Relaxed crystal structures

Zr3Ni3Sb4 (I-43d), relaxed in r2SCAN+rVV10:
{"group": "I-43d", "cell": {"a": 9.061}, "sites": [["Zr", "12a", 0.375, 0, 0.25], ["Ni", "12b", 0.875, 0, 0.25], ["Sb", "16c", 0.0815, 0.0815, 0.0815]]}

HfZr2Sb4 (I-42d), relaxed in r2SCAN+rVV10:
{"group": "I-42d", "cell": {"a": 8.704, "c": 8.73}, "sites": [["Hf", "4a", 0, 0, 0], ["Zr", "8d", 0.3796, 0.25, 0.125], ["Sb", "16e", 0.0774, 0.3261, 0.9551]]}
